Relaxed crystal structures

CsRb2OBr (P4/mmm), relaxed in r2SCAN+rVV10:
{"group": "P4/mmm", "cell": {"a": 5.451, "c": 5.684}, "sites": [["Cs", "1a", 0, 0, 0], ["Rb", "2e", 0, 0.5, 0.5], ["O", "1b", 0, 0, 0.5], ["Br", "1c", 0.5, 0.5, 0]]}

Na3OBr (Pm-3m), relaxed in r2SCAN+rVV10:
{"group": "Pm-3m", "cell": {"a": 4.511}, "sites": [["Na", "3d", 0.5, 0, 0], ["O", "1a", 0, 0, 0], ["Br", "1b", 0.5, 0.5, 0.5]]}

In2O2IBr (Pmm2), relaxed in r2SCAN+rVV10:
{"group": "Pmm2", "cell": {"a": 4.045, "b": 3.729, "c": 9.027}, "sites": [["In", "1b", 0, 0.5, 0.107], ["In", "1c", 0.5, 0, 0.8892], ["O", "1a", 0, 0, 0.9639], ["O", "1d", 0.5, 0.5, 0.0299], ["I", "1a", 0, 0, 0.3463], ["Br", "1d", 0.5, 0.5, 0.6742]]}

Cd2OBr2 (P3m1), relaxed in r2SCAN+rVV10:
{"group": "P3m1", "cell": {"a": 3.787, "c": 9.284}, "sites": [["Br", "1a", 0, 0, 0], ["Cd", "1b", "1/3", "2/3", 0.1849], ["O", "1c", "2/3", "1/3", 0.2845], ["Cd", "1c", "2/3", "1/3", 0.5034], ["Br", "1b", "1/3", "2/3", 0.6719]]}

AcSnO2Br (I4mm), relaxed in r2SCAN:
{"group": "I4mm", "cell": {"a": 4.124, "c": 13.038}, "sites": [["O", "4b", 0, 0.5, 0.25], ["Ac", "2a", 0, 0, 0.1498], ["Sn", "2a", 0, 0, 0.8291], ["Br", "2a", 0, 0, 0.5222]]}

Ba3ONBr (P3m1), relaxed in r2SCAN+rVV10:
{"group": "P3m1", "cell": {"a": 4.054, "c": 11.063}, "sites": [["Ba", "1a", 0, 0, 0], ["N", "1b", "1/3", "2/3", 0.1374], ["Ba", "1c", "2/3", "1/3", 0.2668], ["Br", "1a", 0, 0, 0.499], ["Ba", "1b", "1/3", "2/3", 0.7172], ["O", "1c", "2/3", "1/3", 0.8147]]}

In3OBr (R3m), relaxed in r2SCAN:
{"group": "R3m", "cell": {"a": 7.114, "c": 9.751}, "sites": [["In", "9b", 0.8279, 0.1721, 0.1667], ["O", "3a", 0, 0, 0.1342], ["Br", "3a", 0, 0, 0.5064]]}

Zn3ONBr (P3m1), relaxed in r2SCAN+rVV10:
{"group": "P3m1", "cell": {"a": 3.405, "c": 9.407}, "sites": [["Zn", "1a", 0, 0, 0], ["N", "1b", "1/3", "2/3", 0.0192], ["Zn", "1b", "1/3", "2/3", 0.2239], ["O", "1c", "2/3", "1/3", 0.3131], ["Zn", "1c", "2/3", "1/3", 0.5064], ["Br", "1a", 0, 0, 0.6663]]}

Zn3ONBr (P3m1), relaxed in r2SCAN+rVV10:
{"group": "P3m1", "cell": {"a": 3.397, "c": 9.157}, "sites": [["Zn", "1c", "2/3", "1/3", 0], ["N", "1b", "1/3", "2/3", 0.0386], ["Zn", "1b", "1/3", "2/3", 0.2357], ["O", "1b", "1/3", "2/3", 0.4321], ["Zn", "1c", "2/3", "1/3", 0.5261], ["Br", "1a", 0, 0, 0.7127]]}

Mg3ONBr (R3m), relaxed in r2SCAN+rVV10:
{"group": "R3m", "cell": {"a": 3.32, "c": 26.407}, "sites": [["Mg", "3a", 0, 0, 0], ["N", "3a", 0, 0, 0.3714], ["Mg", "3a", 0, 0, 0.7418], ["O", "3a", 0, 0, 0.8167], ["Mg", "3a", 0, 0, 0.1738], ["Br", "3a", 0, 0, 0.5879]]}

Mg3POBr (R3m), relaxed in r2SCAN:
{"group": "R3m", "cell": {"a": 3.714, "c": 27.229}, "sites": [["Mg", "3a", 0, 0, 0], ["P", "3a", 0, 0, 0.38], ["Mg", "3a", 0, 0, 0.758], ["O", "3a", 0, 0, 0.8302], ["Mg", "3a", 0, 0, 0.1824], ["Br", "3a", 0, 0, 0.5927]]}

Rb3OBr (Pm-3m), relaxed in r2SCAN+rVV10:
{"group": "Pm-3m", "cell": {"a": 5.426}, "sites": [["Rb", "3d", 0.5, 0, 0], ["O", "1a", 0, 0, 0], ["Br", "1b", 0.5, 0.5, 0.5]]}

WOBr4 (I4), relaxed in r2SCAN+rVV10:
{"group": "I4", "cell": {"a": 9.031, "c": 3.85}, "sites": [["W", "2a", 0, 0, 0.082], ["O", "2a", 0, 0, 0.5377], ["Br", "8c", 0.2612, 0.0715, 0.0197]]}
